Relaxed crystal structures

Ir3S8 (R-3), relaxed in PBEsol:
{"group": "R-3", "cell": {"a": 7.924, "c": 9.813}, "sites": [["Ir", "9d", 0.5, 0, 0.5], ["S", "6c", 0, 0, 0.1265], ["S", "18f", 0.0191, 0.2605, 0.3704]]}
